Relaxed structures from a DFT study of an adlayer of Me-amd on Al-terminated θ-CuAl2(001)

They can include metastable forms and reference structures, such as a clean host or a free molecule. Learned potentials proposed many of the starting structures, and made any amorphous part.

A slab (Al80C32Cu30H72N16), relaxed in rev-vdW-DF2 with the first 60 atoms held:
230
Lattice="13.5152 0 0 0 13.5152 0 0 0 27.5" pbc="T T F"
Al 2.275 0.068 6
Al 5.474 0.428 6
Al 13.447 2.275 6
Al 3.131 2.635 6
Al 7.681 2.771 6
Al 10.88 3.131 6
Al 5.338 4.978 6
Al 8.537 5.338 6
Al 13.087 5.474 6
Al 2.771 5.834 6
Al 10.744 7.681 6
Al 0.428 8.041 6
Al 4.978 8.177 6
Al 8.177 8.537 6
Al 2.635 10.384 6
Al 5.834 10.744 6
Al 10.384 10.88 6
Al 0.068 11.24 6
Al 8.041 13.087 6
Al 11.24 13.447 6
Cu 0 0 7.218
Cu 9.461 1.352 7.218
Cu 5.406 2.703 7.218
Cu 1.352 4.055 7.218
Cu 10.812 5.406 7.218
Cu 6.758 6.758 7.218
Cu 2.703 8.109 7.218
Cu 12.164 9.461 7.218
Cu 8.109 10.812 7.218
Cu 4.055 12.164 7.218
Al 3.987 0.924 8.435
Al 7.186 1.284 8.435
Al 11.736 1.419 8.435
Al 1.419 1.779 8.435
Al 9.393 3.627 8.435
Al 12.591 3.987 8.435
Al 3.627 4.122 8.435
Al 6.826 4.482 8.435
Al 1.284 6.33 8.435
Al 4.482 6.69 8.435
Al 9.033 6.826 8.435
Al 12.232 7.186 8.435
Al 6.69 9.033 8.435
Al 9.889 9.393 8.435
Al 0.924 9.529 8.435
Al 4.122 9.889 8.435
Al 12.096 11.736 8.435
Al 1.779 12.096 8.435
Al 6.33 12.232 8.435
Al 9.529 12.591 8.435
Cu 0 0 9.653
Cu 9.461 1.352 9.653
Cu 5.406 2.703 9.653
Cu 1.352 4.055 9.653
Cu 10.812 5.406 9.653
Cu 6.758 6.758 9.653
Cu 2.703 8.109 9.653
Cu 12.164 9.461 9.653
Cu 8.109 10.812 9.653
Cu 4.055 12.164 9.653
Al 2.335 0.061 10.726
Al 3.155 2.619 10.747
Al 7.671 2.772 10.716
Al 0.399 7.972 10.734
Al 5.024 8.258 10.735
Al 11.194 13.347 10.695
Al 13.342 2.281 10.83
Al 5.356 4.985 10.812
Al 8.599 5.37 10.757
Al 2.749 5.807 10.841
Al 10.695 7.689 10.819
Al 8.184 8.552 10.784
Al 5.465 0.429 10.874
Al 10.795 3.153 10.866
Al 13.073 5.449 10.864
Al 2.64 10.358 10.892
Al 5.879 10.787 10.892
Al 10.369 10.855 10.863
Al 0.054 11.219 10.876
Al 8.003 13.084 10.866
Cu 5.399 2.827 12.124
Cu 1.318 3.991 12.08
Cu 2.654 8.03 12.116
Cu 12.127 9.493 12.097
Cu 13.51 13.499 12.101
Cu 9.269 1.433 12.179
Cu 7.007 6.74 12.236
Cu 8.164 10.816 12.185
Cu 4.136 12.133 12.242
Cu 10.826 5.37 12.258
Al 1.735 1.621 12.788
Al 4.596 6.6 12.809
Al 11.572 1.321 12.894
Al 7.483 4.27 12.901
Al 1.762 11.977 12.927
Al 12.301 7.185 13.014
Al 4.404 9.646 13.02
Al 6.978 1.248 13.142
Al 0.796 9.263 13.118
Al 12.668 3.788 13.217
Al 3.519 4.142 13.164
Al 11.95 11.894 13.161
Al 1.215 6.101 13.36
Al 6.367 12.119 13.39
Al 9.243 12.704 13.378
Al 4.193 1.1 13.465
Al 7.627 8.801 13.461
Al 10.247 9.681 13.598
Al 10.009 3.548 13.8
Al 9.355 6.638 13.868
H 2.686 8.113 14.631
H 1.417 3.052 14.731
H 13.44 0.089 14.835
N 4.637 8.797 14.84
N 1.927 11.639 14.841
H 5.535 4.202 14.891
H 7.024 6.185 14.918
H 2.025 0.162 14.995
H 8.87 1.716 14.999
N 0.887 9.606 15.039
N 6.803 1.661 15.053
N 12.896 3.183 15.106
N 3.497 4.621 15.09
N 12.301 11.912 15.098
N 1.382 5.565 15.294
N 6.89 9.112 15.257
N 8.813 12.806 15.321
H 3.544 12.887 15.346
H 10.598 0.332 15.409
N 4.536 1.486 15.423
H 13.171 7.979 15.372
C 3.471 8.127 15.39
N 10.994 10.031 15.439
N 6.605 12.053 15.368
C 0.695 2.732 15.491
H 4.662 11.338 15.536
C 2.465 12.8 15.49
H 0.73 1.637 15.573
C 8.042 2.087 15.611
H 8.078 3.186 15.596
C 4.846 4.636 15.634
H 3.701 7.083 15.639
C 1.549 10.614 15.592
H 12.846 5.927 15.663
C 5.672 8.821 15.689
C 12.974 13.059 15.667
N 10.673 3.386 15.791
C 2.527 5.146 15.848
H 5.171 5.668 15.829
N 8.92 6.27 15.809
H 10.164 8.193 15.843
H 8.668 10.041 15.797
H 2.525 1.642 15.855
C 5.768 1.719 15.878
C 7.492 6.019 15.9
C 0.43 8.55 15.899
C 11.767 11.012 15.917
C 11.947 3.051 16.032
C 7.715 12.45 16
H 1.246 7.858 16.136
C 9.904 13.358 16.105
H 12.283 0.233 16.175
H 7.268 4.974 16.191
C 0.252 5.694 16.21
C 5.445 11.747 16.187
H 3.099 8.62 16.296
C 7.876 9.447 16.266
C 3.466 1.718 16.38
C 10.742 8.95 16.369
H 0.235 12.789 16.392
H 1.033 3.148 16.453
H 8.181 1.734 16.634
H 4.944 4.068 16.567
H 6.985 6.675 16.621
H 2.235 12.857 16.56
H 8.318 8.543 16.698
H 11.661 8.474 16.708
H 5.049 12.643 16.699
H 10.44 12.59 16.665
H 9.586 0.599 16.833
H 3.499 2.727 16.814
H 0.073 4.77 16.77
H 0.003 8.913 16.843
H 8.988 4.05 16.864
C 9.912 3.509 17.04
C 9.566 6.283 17.026
H 0.406 6.471 16.969
H 5.654 10.991 16.96
N 10.864 6.333 17.106
H 7.45 10.048 17.08
C 1.897 10.614 17.073
H 3.462 0.989 17.212
H 5.019 7.463 17.241
C 5.418 8.485 17.152
H 2.941 10.93 17.21
C 6.005 2.062 17.344
H 10.175 9.249 17.27
H 13.212 1.885 17.383
C 12.318 2.512 17.408
C 2.695 5.29 17.35
C 11.973 11.091 17.423
H 9.654 2.535 17.49
H 6.63 2.96 17.453
H 1.776 9.627 17.526
C 7.795 12.483 17.516
H 4.66 9.151 17.592
H 1.27 11.316 17.643
H 3.719 5.107 17.687
H 2.399 6.3 17.678
H 12.431 12.034 17.735
H 6.536 1.241 17.846
H 11.503 1.914 17.835
H 10.48 4.071 17.789
H 6.322 8.54 17.762
H 12.596 10.265 17.793
H 5.081 2.227 17.899
H 2.033 4.585 17.882
H 11.009 10.992 17.947
H 8.623 11.84 17.855
H 8.029 13.49 17.888
H 6.879 12.152 18.01
H 12.512 3.34 18.112
H 7.89 5.498 18.217
C 8.703 6.231 18.291
H 12.525 6.789 18.287
C 11.469 6.504 18.407
H 8.234 7.208 18.501
H 11.469 5.573 19.019
H 11.002 7.292 19.034
H 9.308 5.964 19.163

A slab (Al80C32Cu30H72N16), relaxed in rev-vdW-DF2 with the first 60 atoms held:
230
Lattice="13.5152 0 0 0 13.5152 0 0 0 27.5" pbc="T T F"
Al 2.275 0.068 6
Al 5.474 0.428 6
Al 13.447 2.275 6
Al 3.131 2.635 6
Al 7.681 2.771 6
Al 10.88 3.131 6
Al 5.338 4.978 6
Al 8.537 5.338 6
Al 13.087 5.474 6
Al 2.771 5.834 6
Al 10.744 7.681 6
Al 0.428 8.041 6
Al 4.978 8.177 6
Al 8.177 8.537 6
Al 2.635 10.384 6
Al 5.834 10.744 6
Al 10.384 10.88 6
Al 0.068 11.24 6
Al 8.041 13.087 6
Al 11.24 13.447 6
Cu 0 0 7.218
Cu 9.461 1.352 7.218
Cu 5.406 2.703 7.218
Cu 1.352 4.055 7.218
Cu 10.812 5.406 7.218
Cu 6.758 6.758 7.218
Cu 2.703 8.109 7.218
Cu 12.164 9.461 7.218
Cu 8.109 10.812 7.218
Cu 4.055 12.164 7.218
Al 3.987 0.924 8.435
Al 7.186 1.284 8.435
Al 11.736 1.419 8.435
Al 1.419 1.779 8.435
Al 9.393 3.627 8.435
Al 12.591 3.987 8.435
Al 3.627 4.122 8.435
Al 6.826 4.482 8.435
Al 1.284 6.33 8.435
Al 4.482 6.69 8.435
Al 9.033 6.826 8.435
Al 12.232 7.186 8.435
Al 6.69 9.033 8.435
Al 9.889 9.393 8.435
Al 0.924 9.529 8.435
Al 4.122 9.889 8.435
Al 12.096 11.736 8.435
Al 1.779 12.096 8.435
Al 6.33 12.232 8.435
Al 9.529 12.591 8.435
Cu 0 0 9.653
Cu 9.461 1.352 9.653
Cu 5.406 2.703 9.653
Cu 1.352 4.055 9.653
Cu 10.812 5.406 9.653
Cu 6.758 6.758 9.653
Cu 2.703 8.109 9.653
Cu 12.164 9.461 9.653
Cu 8.109 10.812 9.653
Cu 4.055 12.164 9.653
Al 2.281 0.082 10.713
Al 13.361 2.313 10.698
Al 3.108 2.564 10.746
Al 7.717 2.719 10.69
Al 8.603 5.355 10.732
Al 0.437 7.985 10.732
Al 5.04 8.287 10.684
Al 10.833 3.165 10.793
Al 5.337 5.013 10.837
Al 13.084 5.419 10.836
Al 8.172 8.552 10.786
Al 5.87 10.817 10.814
Al 11.167 13.395 10.806
Al 5.514 0.414 10.883
Al 2.742 5.861 10.866
Al 10.69 7.694 10.87
Al 2.623 10.42 10.902
Al 10.363 10.861 10.852
Al 0.022 11.283 10.883
Al 8.059 13.073 10.884
Cu 5.414 2.74 12.037
Cu 12.145 9.491 12.114
Cu 13.349 13.499 12.114
Cu 1.332 4.085 12.168
Cu 10.897 5.421 12.205
Cu 6.916 6.744 12.194
Cu 2.698 8.13 12.155
Cu 8.082 10.78 12.189
Cu 4.042 12.175 12.188
Cu 9.39 1.322 12.26
Al 7.292 4.241 12.72
Al 1.402 1.744 12.87
Al 11.851 1.756 12.883
Al 3.639 4.143 12.923
Al 4.596 6.749 12.896
Al 12.596 7.134 12.881
Al 0.916 9.733 12.937
Al 4.565 9.72 12.933
Al 1.806 12.508 13.14
Al 3.965 1.142 13.255
Al 6.971 1.309 13.273
Al 11.733 11.946 13.268
Al 6.248 12.181 13.27
Al 9.796 3.54 13.386
Al 1.518 6.226 13.458
Al 7.785 8.702 13.513
Al 8.99 6.213 13.622
Al 10.297 9.584 13.63
Al 8.955 12.648 13.604
Al 12.822 4.164 13.668
H 5.957 3.958 14.399
N 4.402 5.345 14.546
H 2.764 8.767 14.6
N 4.793 9.021 14.826
H 6.484 5.595 14.907
H 11.268 5.975 14.935
N 0.859 10.061 14.884
C 5.701 4.839 15.01
H 12.966 8.563 15
H 4.028 11.919 15.002
N 1.686 12.195 15.05
H 12.871 0.286 15.097
N 4.176 1.891 15.122
H 10.427 1.522 15.197
N 6.487 1.676 15.199
H 2.155 2.484 15.16
N 6.077 12.097 15.222
H 8.527 1.737 15.333
N 10.012 3.555 15.327
N 7.061 9.179 15.275
N 11.998 11.91 15.259
N 2.322 6.018 15.357
H 1.089 8.047 15.382
C 3.475 8.928 15.416
H 2.987 0.224 15.523
C 0.374 8.862 15.514
N 11.008 9.817 15.521
N 8.316 12.611 15.545
N 12.726 4.637 15.602
N 8.844 5.552 15.559
C 3.597 5.755 15.575
C 1.326 11.059 15.631
H 1.286 0.638 15.681
C 5.806 9.067 15.698
C 5.327 1.912 15.804
C 3.042 2.507 15.805
C 11.94 5.84 15.793
H 12.547 6.758 15.833
H 8.892 10.002 15.798
C 4.758 12.04 15.811
C 2.021 13.353 15.845
C 10.623 2.357 15.889
H 7.544 7.125 15.94
H 10.303 7.893 15.88
H 3.225 9.852 15.94
C 12.521 13.118 15.884
C 7.671 1.99 15.956
H 11.711 2.445 15.975
H 3.23 3.566 16.032
H 5.67 4.471 16.04
C 11.607 10.904 16.042
C 7.086 12.404 16.032
H 10.256 13.059 16.024
C 9.445 4.47 16.102
H 3.375 8.093 16.113
H 7.698 3.064 16.177
C 8.007 9.599 16.291
H 0.521 6.303 16.352
C 10.816 8.694 16.43
H 4.524 12.958 16.369
H 11.78 0.153 16.486
C 8.106 6.373 16.504
H 4.634 11.191 16.502
C 9.337 12.828 16.546
C 1.571 6.229 16.588
H 0.146 8.974 16.581
H 13.359 12.914 16.554
H 2.775 2.01 16.749
N 0.179 2.815 16.684
C 13.143 4.001 16.737
H 11.316 5.823 16.694
H 11.77 8.299 16.807
H 7.776 1.438 16.901
H 10.205 2.068 16.865
H 5.24 6.207 16.916
H 7.599 10.392 16.923
H 2.08 13.154 16.924
C 4.185 5.925 16.962
H 8.298 8.78 16.958
H 7.385 5.787 17.104
H 1.857 7.157 17.12
C 1.531 10.914 17.135
H 9.12 0.142 17.241
H 8.765 6.897 17.22
C 5.576 8.983 17.199
H 9.5 11.925 17.156
C 5.264 2.211 17.293
H 1.72 5.385 17.277
H 10.209 8.941 17.316
H 2.536 11.272 17.399
H 4.825 3.196 17.494
H 3.656 6.693 17.532
H 4.545 8.757 17.47
H 1.459 9.876 17.47
C 11.774 10.961 17.549
C 6.836 12.534 17.527
C 9.43 4.326 17.612
H 4.104 5 17.559
H 6.231 8.214 17.637
H 5.845 9.924 17.698
H 0.819 11.511 17.719
H 6.695 0.071 17.813
H 0.801 1.132 17.753
H 4.602 1.48 17.786
H 6.239 2.182 17.787
H 5.933 12.002 17.84
C 0.452 2.155 17.942
H 12.496 10.209 17.899
H 12.099 11.945 17.9
H 10.124 3.559 17.96
H 8.424 4.059 17.976
C 12.916 4.656 18.1
H 9.7 5.273 18.101
H 12.746 5.737 18.063
H 10.826 10.723 18.053
H 7.676 12.154 18.122
H 13.075 2.069 18.6
H 1.241 2.649 18.553
H 12.056 4.198 18.613
H 0.272 4.476 18.746

A slab (Al80C32Cu30H72N16), relaxed in rev-vdW-DF2 with the first 60 atoms held:
230
Lattice="13.5152 0 0 0 13.5152 0 0 0 27.5" pbc="T T F"
Al 2.275 0.068 6
Al 5.474 0.428 6
Al 13.447 2.275 6
Al 3.131 2.635 6
Al 7.681 2.771 6
Al 10.88 3.131 6
Al 5.338 4.978 6
Al 8.537 5.338 6
Al 13.087 5.474 6
Al 2.771 5.834 6
Al 10.744 7.681 6
Al 0.428 8.041 6
Al 4.978 8.177 6
Al 8.177 8.537 6
Al 2.635 10.384 6
Al 5.834 10.744 6
Al 10.384 10.88 6
Al 0.068 11.24 6
Al 8.041 13.087 6
Al 11.24 13.447 6
Cu 0 0 7.218
Cu 9.461 1.352 7.218
Cu 5.406 2.703 7.218
Cu 1.352 4.055 7.218
Cu 10.812 5.406 7.218
Cu 6.758 6.758 7.218
Cu 2.703 8.109 7.218
Cu 12.164 9.461 7.218
Cu 8.109 10.812 7.218
Cu 4.055 12.164 7.218
Al 3.987 0.924 8.435
Al 7.186 1.284 8.435
Al 11.736 1.419 8.435
Al 1.419 1.779 8.435
Al 9.393 3.627 8.435
Al 12.591 3.987 8.435
Al 3.627 4.122 8.435
Al 6.826 4.482 8.435
Al 1.284 6.33 8.435
Al 4.482 6.69 8.435
Al 9.033 6.826 8.435
Al 12.232 7.186 8.435
Al 6.69 9.033 8.435
Al 9.889 9.393 8.435
Al 0.924 9.529 8.435
Al 4.122 9.889 8.435
Al 12.096 11.736 8.435
Al 1.779 12.096 8.435
Al 6.33 12.232 8.435
Al 9.529 12.591 8.435
Cu 0 0 9.653
Cu 9.461 1.352 9.653
Cu 5.406 2.703 9.653
Cu 1.352 4.055 9.653
Cu 10.812 5.406 9.653
Cu 6.758 6.758 9.653
Cu 2.703 8.109 9.653
Cu 12.164 9.461 9.653
Cu 8.109 10.812 9.653
Cu 4.055 12.164 9.653
Al 2.281 0.081 10.713
Al 13.36 2.312 10.699
Al 3.108 2.564 10.746
Al 7.716 2.718 10.69
Al 8.602 5.354 10.732
Al 0.436 7.982 10.73
Al 5.04 8.285 10.685
Al 10.832 3.164 10.793
Al 5.336 5.012 10.838
Al 13.083 5.416 10.837
Al 8.171 8.551 10.786
Al 5.869 10.816 10.814
Al 11.165 13.393 10.805
Al 5.512 0.413 10.882
Al 2.742 5.859 10.867
Al 10.688 7.693 10.869
Al 2.621 10.418 10.904
Al 10.361 10.859 10.852
Al 0.02 11.281 10.885
Al 8.057 13.073 10.883
Cu 5.412 2.739 12.037
Cu 12.141 9.488 12.113
Cu 13.344 13.497 12.113
Cu 1.33 4.082 12.168
Cu 10.896 5.419 12.205
Cu 6.913 6.741 12.194
Cu 2.695 8.126 12.156
Cu 8.081 10.779 12.191
Cu 4.039 12.173 12.188
Cu 9.387 1.321 12.261
Al 7.291 4.239 12.72
Al 1.401 1.738 12.869
Al 11.848 1.754 12.883
Al 3.638 4.14 12.925
Al 4.594 6.746 12.897
Al 12.596 7.131 12.881
Al 0.909 9.721 12.939
Al 4.558 9.719 12.934
Al 1.798 12.492 13.133
Al 3.962 1.139 13.254
Al 6.967 1.305 13.273
Al 11.722 11.939 13.262
Al 6.243 12.178 13.273
Al 9.795 3.539 13.386
Al 1.517 6.221 13.461
Al 7.773 8.699 13.511
Al 8.989 6.213 13.622
Al 10.29 9.567 13.625
Al 8.944 12.651 13.609
Al 12.821 4.159 13.668
H 5.955 3.951 14.4
N 4.4 5.337 14.548
H 2.756 8.758 14.602
N 4.784 9.018 14.827
H 6.482 5.589 14.908
H 11.27 5.969 14.938
N 0.849 10.05 14.885
C 5.699 4.832 15.011
H 12.96 8.547 15.004
H 4.02 11.911 14.998
N 1.676 12.185 15.043
H 12.86 0.275 15.089
N 4.171 1.885 15.122
H 10.417 1.518 15.197
N 6.481 1.672 15.198
H 2.149 2.476 15.161
N 6.068 12.095 15.225
H 8.522 1.74 15.328
N 10.009 3.552 15.328
N 7.052 9.175 15.274
N 11.983 11.901 15.253
N 2.32 6.011 15.36
H 1.085 8.039 15.394
C 3.466 8.923 15.418
H 2.972 0.219 15.505
C 0.366 8.852 15.52
N 10.998 9.806 15.516
N 12.725 4.628 15.603
N 8.842 5.55 15.559
C 3.596 5.748 15.578
C 1.315 11.05 15.629
N 8.306 12.61 15.55
H 1.272 0.628 15.672
C 5.797 9.066 15.698
C 5.322 1.907 15.804
C 3.035 2.497 15.806
C 11.941 5.832 15.797
H 12.548 6.749 15.841
H 8.885 9.996 15.794
C 4.746 12.037 15.809
C 2.01 13.346 15.834
C 10.617 2.353 15.888
H 7.541 7.122 15.939
H 10.295 7.881 15.876
H 3.214 9.848 15.94
C 12.509 13.108 15.877
C 7.665 1.992 15.952
H 11.707 2.437 15.97
H 3.223 3.555 16.037
H 5.67 4.465 16.041
C 11.595 10.894 16.036
C 7.075 12.403 16.036
H 10.246 13.053 16.037
C 9.442 4.467 16.102
H 3.369 8.089 16.116
H 7.69 3.068 16.169
C 7.999 9.596 16.288
H 0.52 6.29 16.358
C 10.806 8.683 16.425
H 4.508 12.957 16.361
H 11.77 0.146 16.479
C 8.101 6.37 16.503
H 4.622 11.191 16.503
H 13.347 12.902 16.546
C 1.571 6.219 16.594
H 0.135 8.968 16.586
C 9.324 12.823 16.555
H 2.769 1.997 16.748
N 0.173 2.801 16.682
C 13.14 3.989 16.737
H 11.314 5.811 16.697
H 11.76 8.289 16.804
H 7.775 1.445 16.899
H 10.202 2.065 16.865
H 5.241 6.207 16.913
H 7.592 10.39 16.918
H 2.075 13.149 16.913
C 4.187 5.921 16.963
H 8.289 8.778 16.957
H 7.381 5.783 17.101
H 1.856 7.146 17.126
C 1.519 10.912 17.133
H 8.759 6.894 17.222
C 5.568 8.987 17.2
H 9.482 11.92 17.166
H 9.106 0.137 17.25
C 5.259 2.203 17.294
H 1.722 5.373 17.281
H 10.198 8.929 17.31
H 2.523 11.27 17.398
H 4.812 3.184 17.497
H 3.657 6.688 17.534
H 4.537 8.761 17.473
H 1.447 9.874 17.472
C 11.76 10.952 17.544
C 6.827 12.535 17.532
C 9.424 4.322 17.612
H 4.111 4.997 17.561
H 6.224 8.219 17.639
H 0.792 1.115 17.747
H 5.838 9.93 17.694
H 0.806 11.51 17.715
H 6.742 0.075 17.826
H 4.604 1.466 17.787
H 6.235 2.181 17.785
H 5.899 12.046 17.84
C 0.444 2.138 17.939
H 12.484 10.203 17.895
H 12.081 11.938 17.894
H 10.117 3.554 17.96
H 8.417 4.055 17.974
H 10.812 10.711 18.047
C 12.914 4.641 18.101
H 9.693 5.268 18.102
H 12.745 5.722 18.067
H 7.647 12.11 18.123
H 13.066 2.051 18.595
H 1.233 2.629 18.552
H 12.053 4.183 18.613
H 0.269 4.459 18.747

A slab (Al80C32Cu30H72N16), relaxed in rev-vdW-DF2 with the first 60 atoms held:
230
Lattice="13.5152 0 0 0 13.5152 0 0 0 27.5" pbc="T T F"
Al 2.275 0.068 6
Al 5.474 0.428 6
Al 13.447 2.275 6
Al 3.131 2.635 6
Al 7.681 2.771 6
Al 10.88 3.131 6
Al 5.338 4.978 6
Al 8.537 5.338 6
Al 13.087 5.474 6
Al 2.771 5.834 6
Al 10.744 7.681 6
Al 0.428 8.041 6
Al 4.978 8.177 6
Al 8.177 8.537 6
Al 2.635 10.384 6
Al 5.834 10.744 6
Al 10.384 10.88 6
Al 0.068 11.24 6
Al 8.041 13.087 6
Al 11.24 13.447 6
Cu 0 0 7.218
Cu 9.461 1.352 7.218
Cu 5.406 2.703 7.218
Cu 1.352 4.055 7.218
Cu 10.812 5.406 7.218
Cu 6.758 6.758 7.218
Cu 2.703 8.109 7.218
Cu 12.164 9.461 7.218
Cu 8.109 10.812 7.218
Cu 4.055 12.164 7.218
Al 3.987 0.924 8.435
Al 7.186 1.284 8.435
Al 11.736 1.419 8.435
Al 1.419 1.779 8.435
Al 9.393 3.627 8.435
Al 12.591 3.987 8.435
Al 3.627 4.122 8.435
Al 6.826 4.482 8.435
Al 1.284 6.33 8.435
Al 4.482 6.69 8.435
Al 9.033 6.826 8.435
Al 12.232 7.186 8.435
Al 6.69 9.033 8.435
Al 9.889 9.393 8.435
Al 0.924 9.529 8.435
Al 4.122 9.889 8.435
Al 12.096 11.736 8.435
Al 1.779 12.096 8.435
Al 6.33 12.232 8.435
Al 9.529 12.591 8.435
Cu 0 0 9.653
Cu 9.461 1.352 9.653
Cu 5.406 2.703 9.653
Cu 1.352 4.055 9.653
Cu 10.812 5.406 9.653
Cu 6.758 6.758 9.653
Cu 2.703 8.109 9.653
Cu 12.164 9.461 9.653
Cu 8.109 10.812 9.653
Cu 4.055 12.164 9.653
Al 2.336 0.062 10.726
Al 3.157 2.619 10.747
Al 7.672 2.772 10.717
Al 0.4 7.973 10.734
Al 5.024 8.259 10.736
Al 11.194 13.348 10.697
Al 13.345 2.282 10.831
Al 5.356 4.986 10.812
Al 8.6 5.372 10.757
Al 2.75 5.807 10.84
Al 10.695 7.689 10.822
Al 8.184 8.553 10.783
Al 5.467 0.429 10.874
Al 10.797 3.154 10.865
Al 13.075 5.449 10.862
Al 2.64 10.358 10.889
Al 5.881 10.787 10.894
Al 10.37 10.855 10.863
Al 0.053 11.218 10.875
Al 8.004 13.085 10.867
Cu 5.403 2.827 12.123
Cu 1.323 3.991 12.081
Cu 2.654 8.031 12.116
Cu 12.126 9.492 12.099
Cu 13.513 13.501 12.099
Cu 9.273 1.434 12.179
Cu 7.005 6.743 12.235
Cu 8.164 10.819 12.185
Cu 4.138 12.133 12.242
Cu 10.827 5.374 12.258
Al 1.739 1.62 12.789
Al 4.595 6.601 12.809
Al 11.579 1.33 12.891
Al 7.487 4.274 12.902
Al 1.761 11.972 12.923
Al 12.311 7.181 13.014
Al 4.399 9.649 13.021
Al 6.982 1.252 13.144
Al 0.793 9.259 13.12
Al 12.672 3.798 13.219
Al 3.526 4.141 13.163
Al 11.955 11.896 13.16
Al 1.225 6.097 13.366
Al 6.371 12.123 13.392
Al 9.25 12.706 13.375
Al 4.197 1.099 13.462
Al 7.629 8.803 13.46
Al 10.25 9.693 13.604
Al 10.012 3.552 13.8
Al 9.363 6.648 13.869
H 2.683 8.112 14.634
H 1.42 3.054 14.729
H 13.458 0.092 14.823
N 4.632 8.802 14.841
N 1.932 11.631 14.836
H 5.551 4.203 14.885
H 7.034 6.192 14.924
H 2.043 0.153 14.988
H 8.871 1.73 15.005
N 0.882 9.604 15.041
N 6.804 1.662 15.055
N 12.9 3.191 15.107
N 3.513 4.615 15.09
N 12.312 11.922 15.095
N 1.4 5.562 15.3
N 6.887 9.119 15.253
N 8.824 12.816 15.318
H 3.559 12.87 15.331
H 10.608 0.345 15.397
N 4.537 1.481 15.421
H 13.156 7.984 15.384
C 3.47 8.124 15.39
N 10.999 10.047 15.447
N 6.617 12.058 15.372
C 0.698 2.735 15.49
H 4.679 11.333 15.548
C 2.48 12.79 15.481
H 0.73 1.64 15.57
C 8.04 2.095 15.617
H 8.069 3.193 15.604
C 4.863 4.63 15.631
H 3.707 7.079 15.629
C 1.55 10.61 15.591
H 12.867 5.932 15.679
C 5.669 8.826 15.687
C 12.989 13.069 15.658
H 2.526 1.639 15.847
N 10.677 3.394 15.79
H 5.186 5.661 15.832
N 8.932 6.281 15.81
H 8.666 10.045 15.788
C 5.768 1.713 15.879
C 2.545 5.14 15.852
C 7.505 6.03 15.905
H 10.171 8.211 15.861
C 0.422 8.551 15.904
C 11.775 11.028 15.919
C 11.95 3.06 16.033
C 7.729 12.458 16
H 1.237 7.856 16.137
C 9.916 13.373 16.096
H 12.3 0.249 16.161
H 7.281 4.985 16.201
C 0.274 5.692 16.221
C 5.461 11.749 16.195
H 3.099 8.608 16.302
C 7.875 9.451 16.26
C 3.465 1.713 16.375
C 10.74 8.976 16.385
H 0.249 12.8 16.385
H 1.039 3.148 16.452
H 8.18 1.741 16.639
H 4.964 4.056 16.56
H 6.998 6.687 16.625
H 2.256 12.849 16.552
H 8.319 8.546 16.688
H 11.657 8.507 16.74
H 5.061 12.645 16.704
H 10.455 12.609 16.659
H 9.599 0.618 16.821
H 3.499 2.721 16.81
H 0.092 4.766 16.777
H 8.992 4.061 16.86
H 0.003 8.918 16.85
C 9.915 3.52 17.038
C 9.582 6.294 17.025
H 0.436 6.464 16.984
H 5.675 10.999 16.971
N 10.88 6.344 17.101
H 7.453 10.051 17.077
C 1.903 10.612 17.07
H 3.457 0.982 17.206
H 5.025 7.466 17.241
C 5.419 8.489 17.151
H 2.95 10.92 17.203
C 6.002 2.046 17.348
H 10.163 9.283 17.277
H 13.215 1.896 17.385
C 12.32 2.521 17.41
C 2.718 5.282 17.353
C 11.984 11.114 17.424
H 9.656 2.547 17.49
H 6.624 2.945 17.466
H 1.777 9.626 17.527
C 7.817 12.489 17.515
H 4.659 9.152 17.592
H 1.283 11.319 17.641
H 3.741 5.089 17.687
H 2.434 6.295 17.682
H 12.442 12.059 17.731
H 6.534 1.223 17.844
H 11.505 1.921 17.834
H 10.482 4.082 17.787
H 6.323 8.549 17.76
H 12.61 10.291 17.796
H 8.643 11.84 17.849
H 5.076 2.205 17.902
H 2.051 4.584 17.886
H 8.058 13.493 17.888
H 11.022 11.016 17.951
H 6.9 12.161 18.013
H 12.51 3.349 18.114
H 7.916 5.506 18.225
C 8.722 6.248 18.291
H 12.546 6.794 18.278
C 11.489 6.514 18.401
H 8.242 7.222 18.492
H 11.486 5.584 19.015
H 11.027 7.305 19.027
H 9.329 5.996 19.167
